Relaxed structures from a DFT study of benzaldehyde adsorbed on amorphous SiO2 with 2.1 OSiMe3 and 2.1 OH per nm²

They can include metastable forms and reference structures, such as a clean host or a free molecule. Learned potentials proposed many of the starting structures, and made any amorphous part.

A slab (C16H42O61Si32), relaxed in r2SCAN+rVV10 with the first 34 atoms held:
151
Lattice="12.0481 0 0 -0.1842 12.0409 0 0 0 35" pbc="T T F"
H 6.495 8.504 5
H 1.397 2.37 5.221
H 5.891 4.253 5.189
H 11.44 11.547 5.236
O 0.269 11.591 5.618
O 0.771 2.226 5.933
O 8.161 3.645 6.092
H 10.633 4.226 6.212
Si 6.606 3.958 6.436
Si 6.571 8.685 6.449
Si 0.771 0.764 6.654
O 7.192 10.182 6.744
H 2.94 4.14 6.884
Si 9.444 3.98 7.027
O 5.941 2.668 7.147
O 7.549 7.546 7.092
O 5.076 8.57 7.086
O 2.237 0.405 7.21
O 6.488 5.182 7.481
O 9.145 0.083 7.704
O 11.695 0.874 7.784
O 9.067 5.368 7.81
O 3.884 10.753 7.875
O 9.703 2.679 7.951
Si 7.654 6.183 7.968
Si 7.948 10.878 8
Si 3.326 0.06 8.346
Si 10.2 1.178 8.301
Si 4.285 9.267 8.312
O 8.806 9.659 8.647
O 2.967 8.441 8.835
O 6.863 11.426 9.101
O 5.329 9.28 9.562
O 2.308 11.819 9.685
Si 3.016 4.296 8.33
O 3.023 5.893 8.461
O 4.471 1.162 8.658
Si 5.364 2.512 8.664
O 4.382 3.742 8.99
O 1.801 3.604 9.153
O 7.303 6.469 9.512
Si 2.861 7.021 9.573
O 6.537 2.608 9.787
O 10.353 1.105 9.906
Si 9.185 9.471 10.216
O 1.42 6.786 10.285
O 10.66 10.032 10.478
O 11.734 3.29 10.564
O 4.141 7.033 10.583
Si 1.303 3.322 10.671
O 9.009 7.962 10.742
Si 7.094 11.491 10.706
O 9.035 3.166 10.769
Si 10.455 2.372 10.927
Si 4.982 8.396 10.921
Si 7.599 2.438 11.003
Si 7.671 7.061 10.962
Si 2.007 0.295 11.133
O 7.946 0.858 11.073
O 8.15 10.342 11.108
O 1.962 1.927 11.213
O 0.326 11.814 11.369
O 6.418 7.954 11.524
O 1.729 4.576 11.646
O 5.843 11.302 11.712
Si 1.202 6.118 11.752
Si 11.389 10.624 11.791
O 3.993 9.252 11.872
O 7.996 5.894 12.005
O 0.188 9.356 12.339
O 2.769 11.636 12.252
O 10.749 1.837 12.416
O 11.745 6.114 12.364
O 7.053 2.8 12.483
O 1.952 7.207 12.721
O 10.307 11.27 12.834
Si 3.374 10.295 12.945
H 7.842 10.136 13.244
Si 1.135 8.495 13.33
Si 5.945 11.306 13.364
Si 10.27 0.73 13.484
Si 8.542 5.724 13.523
O 9.206 4.236 13.586
O 9.715 6.829 13.848
O 2.247 9.542 13.85
O 6.204 0.776 13.887
O 8.744 1.108 13.865
Si 7.342 1.935 13.851
Si 11.294 6.515 13.891
O 7.164 10.377 13.885
O 4.554 10.727 13.945
H 4.194 3.341 14.072
H 9.957 4.135 14.181
H 5.063 4.874 14.228
O 0.106 7.822 14.398
O 7.331 5.973 14.552
O 11.168 0.813 14.817
C 4.574 4.075 14.788
O 11.609 5.287 14.889
O 7.131 2.818 15.17
H 10.77 9.706 15.244
H 3.71 4.499 15.307
H 7.513 6.63 15.26
H 9.188 10.422 15.529
H 5.473 6.894 15.69
H 3.012 7.052 15.704
C 10.197 10.322 15.939
H 4.636 1.055 15.999
Si 5.756 3.282 15.991
H 1.28 11.285 15.981
H 0.476 2.739 16.069
C 4.985 7.742 16.152
C 3.607 7.833 16.166
Si 10.978 11.983 16.235
O 7.909 7.789 16.415
H 9.428 3.746 16.452
H 1.767 3.86 16.496
Si 11.617 4.974 16.528
C 0.747 3.556 16.743
C 5.748 8.765 16.731
C 2.981 8.936 16.747
H 1.9 9.002 16.743
C 4.966 1.77 16.755
C 7.202 8.708 16.797
C 0.703 11.787 16.762
H 9.236 5.447 16.876
H 10.118 9.762 16.875
H 1.368 0.705 16.966
C 9.871 4.568 17.02
H 6.79 5.305 17.011
H 9.156 1.082 17.108
H 1.167 6.741 17.225
H 11.555 7.349 17.213
H 7.675 9.593 17.265
C 5.116 9.875 17.295
C 3.733 9.963 17.305
H 5.669 1.261 17.422
H 4.096 2.059 17.353
C 6.268 4.419 17.371
C 10.161 0.885 17.492
C 0.132 6.486 17.454
H 10.614 1.845 17.741
H 5.72 10.669 17.722
H 3.244 10.831 17.728
H 0.764 11.179 17.669
H 0.749 3.173 17.766
H 5.388 4.747 17.933
H 6.931 3.9 18.067
H 9.816 4.302 18.079
H 10.061 0.311 18.418
H 0.065 6.315 18.532

A slab (C16H42O61Si32), relaxed in r2SCAN+rVV10 with the first 34 atoms held:
151
Lattice="12.0481 0 0 -0.1842 12.0409 0 0 0 35" pbc="T T F"
H 6.495 8.504 5
H 1.397 2.37 5.221
H 5.891 4.253 5.189
H 11.44 11.547 5.236
O 0.269 11.591 5.618
O 0.771 2.226 5.933
O 8.161 3.645 6.092
H 10.633 4.226 6.212
Si 6.606 3.958 6.436
Si 6.571 8.685 6.449
Si 0.771 0.764 6.654
O 7.192 10.182 6.744
H 2.94 4.14 6.884
Si 9.444 3.98 7.027
O 5.941 2.668 7.147
O 7.549 7.546 7.092
O 5.076 8.57 7.086
O 2.237 0.405 7.21
O 6.488 5.182 7.481
O 9.145 0.083 7.704
O 11.695 0.874 7.784
O 9.067 5.368 7.81
O 3.884 10.753 7.875
O 9.703 2.679 7.951
Si 7.654 6.183 7.968
Si 7.948 10.878 8
Si 3.326 0.06 8.346
Si 10.2 1.178 8.301
Si 4.285 9.267 8.312
O 8.806 9.659 8.647
O 2.967 8.441 8.835
O 6.863 11.426 9.101
O 5.329 9.28 9.562
O 2.308 11.819 9.685
Si 3.015 4.299 8.332
O 3.018 5.895 8.458
O 4.472 1.163 8.66
Si 5.363 2.514 8.664
O 4.386 3.746 8.99
O 1.808 3.603 9.162
O 7.314 6.44 9.526
Si 2.848 7.019 9.576
O 6.541 2.611 9.791
O 10.344 1.099 9.907
Si 9.208 9.477 10.211
O 1.41 6.777 10.285
O 10.685 10.026 10.487
O 11.745 3.265 10.57
O 4.139 7.026 10.575
Si 1.315 3.323 10.684
O 9.011 7.967 10.714
Si 7.104 11.481 10.7
O 9.046 3.17 10.782
Si 10.463 2.36 10.933
Si 4.965 8.397 10.911
Si 7.611 2.434 10.996
Si 7.668 7.083 10.957
Si 2.016 0.296 11.14
O 7.942 0.853 11.077
O 8.18 10.357 11.103
O 1.984 1.929 11.22
O 0.327 11.833 11.381
O 6.413 7.988 11.502
O 1.718 4.582 11.655
O 5.85 11.272 11.697
Si 1.183 6.128 11.767
Si 11.409 10.623 11.806
O 3.968 9.248 11.853
O 7.974 6.007 12.107
O 2.777 11.632 12.261
O 10.719 1.842 12.434
O 11.73 6.124 12.381
O 0.23 9.382 12.361
O 7.094 2.782 12.493
O 1.951 7.22 12.708
O 10.304 11.269 12.835
Si 3.365 10.277 12.949
H 7.977 10.282 13.308
Si 5.954 11.229 13.342
Si 1.154 8.491 13.368
Si 10.279 0.724 13.507
H 4.305 3.472 13.586
Si 8.315 6.287 13.686
Si 7.321 1.865 13.832
H 5.287 4.928 13.756
O 9.731 7.079 13.778
O 7.159 10.247 13.823
O 6.215 0.698 13.875
O 8.742 1.087 13.902
Si 11.255 6.567 13.899
O 2.27 9.535 13.887
O 4.578 10.656 13.936
H 7.04 8.115 14.075
C 4.656 4.221 14.302
O 7.155 7.2 14.365
O 0.107 7.845 14.41
O 8.535 4.929 14.489
H 7.886 4.242 14.706
H 3.782 4.774 14.66
O 11.173 0.784 14.835
O 11.466 5.358 14.915
O 7.033 2.82 15.103
H 10.578 9.687 15.256
H 4.989 6.871 15.411
H 4.341 1.277 15.73
Si 5.571 3.432 15.715
O 2.997 7.051 15.689
H 9.064 10.498 15.682
C 4.142 7.426 15.858
H 1.26 11.103 15.896
H 0.676 2.892 16.016
C 10.1 10.333 15.995
Si 11.006 11.942 16.25
H 1.872 4.169 16.28
H 6.626 8.207 16.409
C 4.606 2.036 16.468
Si 11.65 5.053 16.536
C 0.928 3.752 16.642
H 6.657 5.488 16.57
C 4.53 8.607 16.64
H 9.617 3.629 16.655
C 0.741 11.658 16.681
H 1.453 0.563 16.828
C 5.887 8.872 16.84
H 3.681 2.419 16.908
H 10.069 9.779 16.939
C 6.087 4.665 17.005
H 1.056 6.992 17.02
H 2.518 9.241 16.998
C 10.02 4.471 17.219
H 9.285 5.277 17.167
C 3.563 9.462 17.177
H 9.312 1.146 17.272
H 5.178 1.547 17.26
H 11.404 7.394 17.292
C 0.112 6.613 17.414
H 5.21 5.088 17.503
C 10.331 0.887 17.572
C 6.276 9.98 17.579
H 0.82 11.08 17.606
H 1.083 3.402 17.666
H 7.328 10.187 17.737
H 10.86 1.816 17.789
H 6.712 4.191 17.766
C 3.955 10.569 17.908
C 5.31 10.824 18.114
H 10.119 4.172 18.266
H 3.212 11.245 18.314
H 10.272 0.31 18.499
H 0.228 6.427 18.485
H 5.612 11.687 18.696

A slab (C16H42O61Si32), relaxed in r2SCAN+rVV10 with the first 34 atoms held:
151
Lattice="12.0481 0 0 -0.1842 12.0409 0 0 0 35" pbc="T T F"
H 6.495 8.504 5
H 1.397 2.37 5.221
H 5.891 4.253 5.189
H 11.44 11.547 5.236
O 0.269 11.591 5.618
O 0.771 2.226 5.933
O 8.161 3.645 6.092
H 10.633 4.226 6.212
Si 6.606 3.958 6.436
Si 6.571 8.685 6.449
Si 0.771 0.764 6.654
O 7.192 10.182 6.744
H 2.94 4.14 6.884
Si 9.444 3.98 7.027
O 5.941 2.668 7.147
O 7.549 7.546 7.092
O 5.076 8.57 7.086
O 2.237 0.405 7.21
O 6.488 5.182 7.481
O 9.145 0.083 7.704
O 11.695 0.874 7.784
O 9.067 5.368 7.81
O 3.884 10.753 7.875
O 9.703 2.679 7.951
Si 7.654 6.183 7.968
Si 7.948 10.878 8
Si 3.326 0.06 8.346
Si 10.2 1.178 8.301
Si 4.285 9.267 8.312
O 8.806 9.659 8.647
O 2.967 8.441 8.835
O 6.863 11.426 9.101
O 5.329 9.28 9.562
O 2.308 11.819 9.685
Si 3.015 4.297 8.332
O 3.025 5.893 8.46
O 4.473 1.161 8.659
Si 5.364 2.512 8.663
O 4.383 3.741 8.991
O 1.803 3.605 9.16
O 7.313 6.461 9.518
Si 2.859 7.02 9.574
O 6.547 2.613 9.778
O 10.341 1.102 9.906
Si 9.19 9.475 10.214
O 1.418 6.786 10.28
O 10.668 10.031 10.465
O 11.74 3.266 10.572
O 4.142 7.03 10.58
Si 1.308 3.32 10.681
O 9.014 7.968 10.736
Si 7.094 11.491 10.701
O 9.044 3.167 10.799
Si 10.46 2.357 10.941
Si 4.98 8.393 10.921
Si 7.603 2.436 10.995
Si 7.679 7.067 10.963
Si 2.004 0.297 11.133
O 7.948 0.857 11.066
O 8.15 10.344 11.108
O 1.984 1.93 11.22
O 0.307 11.851 11.342
O 6.419 7.955 11.523
O 1.709 4.582 11.651
Si 1.174 6.124 11.747
O 5.832 11.313 11.698
Si 11.405 10.632 11.769
O 3.988 9.248 11.869
O 8.014 5.927 12.034
O 11.705 6.144 12.324
O 0.256 9.398 12.301
O 2.735 11.608 12.259
O 10.74 1.819 12.431
O 7.04 2.78 12.474
O 1.928 7.2 12.725
O 10.308 11.249 12.816
Si 3.357 10.272 12.953
H 7.836 10.164 13.202
Si 1.129 8.499 13.33
Si 5.922 11.301 13.347
Si 10.256 0.7 13.482
Si 8.46 5.819 13.595
O 8.718 1.069 13.839
Si 7.319 1.89 13.822
O 6.163 0.767 13.893
O 9.042 4.342 13.916
Si 11.276 6.525 13.869
O 9.699 6.86 13.855
O 2.262 9.509 13.888
O 7.157 10.386 13.851
O 4.541 10.723 13.939
H 5.129 4.759 14.048
H 4.122 3.307 14.121
O 0.043 7.875 14.356
H 6.537 6.792 14.517
H 8.554 3.914 14.637
O 7.246 6.114 14.595
C 4.61 4.078 14.723
O 11.118 0.737 14.838
O 11.715 5.335 14.842
O 7.168 2.813 15.138
O 5.452 7.953 15.111
H 3.827 4.651 15.227
H 10.488 9.655 15.186
H 8.962 10.442 15.604
H 0.41 2.623 15.875
H 7.261 8.391 15.888
C 6.166 8.551 15.9
C 9.99 10.275 15.935
H 4.626 1.121 16.025
Si 5.781 3.323 15.958
H 1.119 10.954 16
H 1.867 3.588 16.109
Si 10.885 11.88 16.237
H 3.628 9.376 16.336
Si 11.877 4.943 16.437
C 0.862 3.4 16.495
H 9.69 3.801 16.688
C 5.007 1.832 16.761
H 6.838 5.375 16.836
C 0.592 11.546 16.753
H 1.34 0.427 16.91
H 1.648 6.567 16.868
C 5.687 9.466 16.932
H 9.958 9.694 16.863
H 9.536 5.535 16.973
C 10.176 4.665 17.147
C 4.329 9.777 17.059
H 9.15 1.081 17.169
C 6.35 4.504 17.273
C 0.674 6.356 17.316
H 0.079 7.271 17.255
H 5.728 1.305 17.39
H 4.172 2.136 17.399
C 10.154 0.829 17.523
H 0.96 3.016 17.514
H 7.665 9.741 17.716
H 0.598 10.976 17.687
H 10.668 1.763 17.759
C 6.616 9.988 17.836
H 5.496 4.847 17.863
H 7.053 4.017 17.954
C 3.913 10.595 18.094
H 10.212 4.492 18.226
H 2.866 10.851 18.192
H 0.833 6.126 18.373
H 10.049 0.26 18.451
C 6.194 10.803 18.874
C 4.841 11.101 19.003
H 6.911 11.208 19.578
H 4.506 11.743 19.809

A slab (C16H42O61Si32), relaxed in r2SCAN+rVV10 with the first 34 atoms held:
151
Lattice="12.0481 0 0 -0.1842 12.0409 0 0 0 35" pbc="T T F"
H 6.495 8.504 5
H 1.397 2.37 5.221
H 5.891 4.253 5.189
H 11.44 11.547 5.236
O 0.269 11.591 5.618
O 0.771 2.226 5.933
O 8.161 3.645 6.092
H 10.633 4.226 6.212
Si 6.606 3.958 6.436
Si 6.571 8.685 6.449
Si 0.771 0.764 6.654
O 7.192 10.182 6.744
H 2.94 4.14 6.884
Si 9.444 3.98 7.027
O 5.941 2.668 7.147
O 7.549 7.546 7.092
O 5.076 8.57 7.086
O 2.237 0.405 7.21
O 6.488 5.182 7.481
O 9.145 0.083 7.704
O 11.695 0.874 7.784
O 9.067 5.368 7.81
O 3.884 10.753 7.875
O 9.703 2.679 7.951
Si 7.654 6.183 7.968
Si 7.948 10.878 8
Si 3.326 0.06 8.346
Si 10.2 1.178 8.301
Si 4.285 9.267 8.312
O 8.806 9.659 8.647
O 2.967 8.441 8.835
O 6.863 11.426 9.101
O 5.329 9.28 9.562
O 2.308 11.819 9.685
Si 3.015 4.298 8.332
O 3.019 5.894 8.456
O 4.472 1.162 8.66
Si 5.364 2.514 8.664
O 4.386 3.745 8.99
O 1.808 3.6 9.161
O 7.313 6.439 9.525
Si 2.849 7.018 9.574
O 6.541 2.611 9.79
O 10.343 1.098 9.907
Si 9.207 9.476 10.211
O 1.41 6.775 10.28
O 10.684 10.022 10.489
O 11.745 3.262 10.57
O 4.14 7.024 10.573
Si 1.314 3.32 10.683
O 9.01 7.966 10.715
Si 7.103 11.48 10.7
O 9.046 3.168 10.784
Si 10.463 2.358 10.935
Si 4.965 8.395 10.91
Si 7.61 2.433 10.996
Si 7.667 7.081 10.957
Si 2.014 0.293 11.141
O 7.94 0.852 11.078
O 8.178 10.356 11.103
O 1.983 1.927 11.221
O 0.326 11.83 11.381
O 6.413 7.986 11.502
O 1.717 4.58 11.652
O 5.848 11.271 11.695
Si 1.181 6.126 11.761
Si 11.407 10.62 11.807
O 3.967 9.245 11.853
O 7.973 6.004 12.106
O 2.772 11.626 12.263
O 10.717 1.84 12.436
O 11.726 6.126 12.369
O 0.226 9.381 12.368
O 7.092 2.783 12.493
O 1.95 7.216 12.703
O 10.301 11.268 12.834
Si 3.363 10.272 12.949
H 7.976 10.286 13.314
Si 5.95 11.228 13.341
Si 1.151 8.483 13.368
Si 10.276 0.722 13.508
H 4.279 3.424 13.605
H 5.26 4.883 13.75
Si 8.312 6.283 13.685
Si 7.318 1.864 13.831
O 9.731 7.07 13.778
O 7.155 10.247 13.823
O 6.21 0.697 13.872
O 8.738 1.085 13.901
Si 11.254 6.556 13.892
O 2.271 9.525 13.887
O 4.575 10.654 13.935
H 7.037 8.112 14.061
C 4.633 4.182 14.309
O 7.154 7.2 14.36
O 0.107 7.831 14.41
O 8.528 4.926 14.49
H 7.878 4.24 14.71
H 3.762 4.739 14.667
O 11.165 0.779 14.839
O 11.468 5.334 14.89
O 7.03 2.816 15.104
H 10.524 9.675 15.202
H 4.969 6.881 15.359
Si 5.566 3.414 15.723
O 2.98 7.004 15.69
H 9.041 10.509 15.689
H 4.363 1.246 15.762
C 4.12 7.403 15.84
H 1.256 11.01 15.799
H 0.709 2.845 15.934
C 10.082 10.316 15.968
H 1.891 4.133 16.209
Si 11.03 11.899 16.23
H 6.598 8.233 16.359
C 4.628 2.01 16.495
Si 11.659 4.983 16.501
H 9.662 3.51 16.588
C 0.956 3.698 16.572
H 6.631 5.492 16.554
C 4.498 8.574 16.643
C 0.77 11.573 16.599
H 1.508 0.464 16.737
C 5.852 8.869 16.82
H 3.705 2.381 16.946
H 10.067 9.742 16.9
C 6.074 4.665 17
H 1.036 6.929 17.031
H 9.287 5.143 17.124
H 2.478 9.144 17.063
C 10.04 4.354 17.167
C 3.522 9.389 17.224
H 5.218 1.53 17.278
H 11.378 7.298 17.318
H 9.396 1.1 17.366
C 0.099 6.527 17.418
H 5.196 5.081 17.499
H 0.862 10.988 17.518
C 10.424 0.821 17.611
H 1.123 3.334 17.589
C 6.229 9.969 17.579
H 7.279 10.199 17.718
H 10.974 1.738 17.828
H 6.71 4.206 17.761
C 3.901 10.487 17.975
H 10.143 4.04 18.209
C 5.254 10.773 18.157
H 3.151 11.13 18.418
H 10.4 0.219 18.523
H 0.221 6.317 18.484
H 5.546 11.629 18.754

A slab (C16H42O61Si32), relaxed in r2SCAN+rVV10 with the first 34 atoms held:
151
Lattice="12.0481 0 0 -0.1842 12.0409 0 0 0 35" pbc="T T F"
H 6.495 8.504 5
H 1.397 2.37 5.221
H 5.891 4.253 5.189
H 11.44 11.547 5.236
O 0.269 11.591 5.618
O 0.771 2.226 5.933
O 8.161 3.645 6.092
H 10.633 4.226 6.212
Si 6.606 3.958 6.436
Si 6.571 8.685 6.449
Si 0.771 0.764 6.654
O 7.192 10.182 6.744
H 2.94 4.14 6.884
Si 9.444 3.98 7.027
O 5.941 2.668 7.147
O 7.549 7.546 7.092
O 5.076 8.57 7.086
O 2.237 0.405 7.21
O 6.488 5.182 7.481
O 9.145 0.083 7.704
O 11.695 0.874 7.784
O 9.067 5.368 7.81
O 3.884 10.753 7.875
O 9.703 2.679 7.951
Si 7.654 6.183 7.968
Si 7.948 10.878 8
Si 3.326 0.06 8.346
Si 10.2 1.178 8.301
Si 4.285 9.267 8.312
O 8.806 9.659 8.647
O 2.967 8.441 8.835
O 6.863 11.426 9.101
O 5.329 9.28 9.562
O 2.308 11.819 9.685
Si 3.015 4.296 8.331
O 3.015 5.893 8.451
O 4.471 1.163 8.66
Si 5.364 2.514 8.665
O 4.386 3.747 8.99
O 1.809 3.597 9.159
O 7.323 6.433 9.532
Si 2.849 7.016 9.568
O 6.536 2.608 9.797
O 10.34 1.095 9.907
Si 9.204 9.475 10.212
O 1.405 6.777 10.271
O 10.679 10.028 10.493
O 11.74 3.26 10.56
O 4.14 7.017 10.566
Si 1.308 3.316 10.678
O 9.011 7.965 10.717
Si 7.101 11.478 10.701
O 9.041 3.168 10.776
Si 10.457 2.358 10.931
Si 4.964 8.39 10.904
Si 7.608 2.431 11.001
Si 7.667 7.082 10.966
Si 2.01 0.291 11.14
O 7.938 0.85 11.085
O 8.177 10.355 11.102
O 1.978 1.925 11.221
O 0.322 11.829 11.382
O 6.409 7.989 11.497
O 1.702 4.579 11.648
Si 1.166 6.124 11.745
O 5.846 11.262 11.694
O 3.95 9.239 11.829
Si 11.393 10.63 11.813
O 7.963 6.029 12.14
O 11.709 6.139 12.349
O 2.764 11.62 12.263
O 10.712 1.848 12.433
O 0.204 9.382 12.378
O 7.103 2.783 12.501
O 1.943 7.203 12.697
O 10.296 11.281 12.845
Si 3.363 10.263 12.934
H 7.991 10.287 13.32
Si 5.959 11.219 13.341
Si 1.141 8.479 13.351
Si 10.286 0.738 13.523
H 4.862 4.306 13.49
H 4.156 2.696 13.687
Si 8.29 6.319 13.724
Si 7.323 1.863 13.842
O 9.731 7.077 13.804
O 7.165 10.239 13.819
O 6.225 0.688 13.864
O 8.755 1.11 13.934
Si 11.247 6.547 13.882
O 2.277 9.501 13.872
O 4.577 10.638 13.916
C 4.385 3.631 14.205
H 7.065 8.176 14.177
O 7.149 7.241 14.409
O 0.128 7.803 14.411
H 3.438 4.081 14.507
O 8.5 4.953 14.52
H 7.837 4.283 14.745
O 11.209 0.812 14.827
O 11.482 5.305 14.855
O 6.993 2.825 15.103
H 10.708 9.708 15.186
H 1.455 11.097 15.545
Si 5.483 3.331 15.662
H 0.746 2.803 15.8
H 9.269 10.5 15.85
C 10.337 10.323 16.008
H 6.126 5.684 16.058
H 1.936 4.048 16.186
Si 11.261 11.928 16.198
H 5.184 9.351 16.271
H 1.756 0.596 16.403
H 4.212 11.619 16.395
C 1.047 11.679 16.374
C 0.979 3.618 16.489
Si 11.689 4.91 16.453
O 4.8 2.142 16.551
H 9.697 3.44 16.561
C 5.829 4.837 16.682
H 10.43 9.73 16.923
C 5.666 10.112 16.874
C 5.115 11.384 16.945
H 1.114 6.834 17.009
C 10.076 4.286 17.137
H 9.322 5.075 17.095
H 4.934 5.129 17.237
H 11.471 7.225 17.31
H 1.281 11.139 17.296
H 6.632 4.663 17.403
C 0.172 6.433 17.389
H 9.705 1.046 17.512
H 1.117 3.194 17.487
H 7.276 8.827 17.485
C 6.842 9.817 17.558
C 5.918 0.337 17.702
C 10.763 0.815 17.657
C 5.294 1.706 17.822
H 11.295 1.75 17.831
H 6.064 2.402 18.181
H 10.19 3.971 18.177
C 7.462 10.803 18.314
C 7.094 0.037 18.384
H 3.35 1.038 18.44
H 0.304 6.206 18.45
H 10.849 0.205 18.561
C 4.129 1.712 18.799
H 8.384 10.586 18.841
H 3.714 2.718 18.884
H 7.586 0.808 18.968
H 4.454 1.375 19.785

A slab (C9H36O60Si32), relaxed in r2SCAN+rVV10 with the first 34 atoms held:
137
Lattice="12.0481 0 0 -0.1842 12.0409 0 0 0 31" pbc="T T F"
H 6.495 8.504 5
H 1.397 2.37 5.221
H 5.891 4.253 5.189
H 11.44 11.547 5.236
O 0.269 11.591 5.618
O 0.771 2.226 5.933
O 8.161 3.645 6.092
H 10.633 4.226 6.212
Si 6.606 3.958 6.436
Si 6.571 8.685 6.449
Si 0.771 0.764 6.654
O 7.192 10.182 6.744
H 2.94 4.14 6.884
Si 9.444 3.98 7.027
O 5.941 2.668 7.147
O 7.549 7.546 7.092
O 5.076 8.57 7.086
O 2.237 0.405 7.21
O 6.488 5.182 7.481
O 9.145 0.083 7.704
O 11.695 0.874 7.784
O 9.067 5.368 7.81
O 3.884 10.753 7.875
O 9.703 2.679 7.951
Si 7.654 6.183 7.968
Si 7.948 10.878 8
Si 3.326 0.06 8.346
Si 10.2 1.178 8.301
Si 4.285 9.267 8.312
O 8.806 9.659 8.647
O 2.967 8.441 8.835
O 6.863 11.426 9.101
O 5.329 9.28 9.562
O 2.308 11.819 9.685
Si 3.015 4.294 8.331
O 3.026 5.891 8.456
O 4.472 1.161 8.658
Si 5.365 2.512 8.665
O 4.382 3.741 8.991
O 1.802 3.603 9.157
O 7.301 6.468 9.513
Si 2.86 7.018 9.568
O 6.54 2.613 9.788
O 10.342 1.099 9.907
Si 9.188 9.476 10.216
O 1.416 6.785 10.271
O 10.668 10.02 10.484
O 11.733 3.271 10.565
O 4.14 7.029 10.578
Si 1.301 3.315 10.674
O 9.003 7.967 10.739
Si 7.091 11.493 10.704
O 9.036 3.166 10.784
Si 10.451 2.36 10.935
Si 4.974 8.396 10.918
Si 7.595 2.44 11.01
Si 7.667 7.07 10.957
Si 2.002 0.291 11.135
O 7.938 0.86 11.078
O 8.155 10.351 11.104
O 1.969 1.925 11.217
O 0.311 11.83 11.357
O 6.408 7.95 11.53
O 1.706 4.577 11.647
Si 1.18 6.121 11.736
O 5.831 11.297 11.696
Si 11.39 10.631 11.793
O 3.982 9.243 11.869
O 7.988 5.914 12.017
O 11.71 6.138 12.318
O 2.741 11.611 12.261
O 10.737 1.836 12.43
O 0.214 9.386 12.353
O 7.051 2.807 12.488
O 1.93 7.198 12.715
O 10.294 11.268 12.828
Si 3.365 10.278 12.955
Si 1.133 8.49 13.342
H 7.912 10.252 13.276
Si 5.939 11.299 13.35
Si 10.257 0.723 13.497
Si 8.502 5.759 13.547
O 9.098 4.266 13.737
O 9.695 6.845 13.839
O 6.189 0.772 13.862
O 8.728 1.101 13.866
Si 7.326 1.931 13.855
Si 11.274 6.519 13.856
O 2.27 9.501 13.88
O 7.147 10.35 13.856
O 4.556 10.711 13.938
H 5.103 4.751 14.111
H 4.045 3.337 14.184
H 9.927 4.203 14.227
O 0.076 7.82 14.381
H 6.801 6.858 14.478
O 7.281 6.032 14.576
O 11.151 0.782 14.828
C 4.564 4.087 14.788
O 11.585 5.26 14.811
O 7.1 2.8 15.178
H 10.53 9.691 15.221
H 3.805 4.682 15.303
H 9.042 10.515 15.7
H 1.232 11.001 15.795
H 0.485 2.63 15.857
H 4.574 1.091 16.015
Si 5.734 3.287 16.002
H 1.876 3.694 16.049
C 10.082 10.33 15.984
Si 11.024 11.917 16.23
Si 11.817 4.91 16.431
C 0.898 3.439 16.463
H 9.628 3.728 16.607
C 0.769 11.588 16.591
H 1.521 0.475 16.693
C 4.921 1.796 16.773
H 1.493 6.645 16.827
H 6.78 5.328 16.917
H 10.067 9.762 16.919
H 9.483 5.433 17.026
C 10.127 4.553 17.123
H 11.935 7.262 17.21
H 9.377 1.138 17.299
C 6.297 4.447 17.339
C 0.531 6.382 17.274
H 5.607 1.264 17.438
H 4.056 2.102 17.369
H 1.051 3.065 17.478
H 0.882 11.025 17.521
C 10.398 0.869 17.581
H 10.94 1.791 17.793
H 5.451 4.774 17.949
H 7.011 3.951 18.002
H 10.172 4.296 18.184
H 0.701 6.167 18.332
H 10.347 0.289 18.506
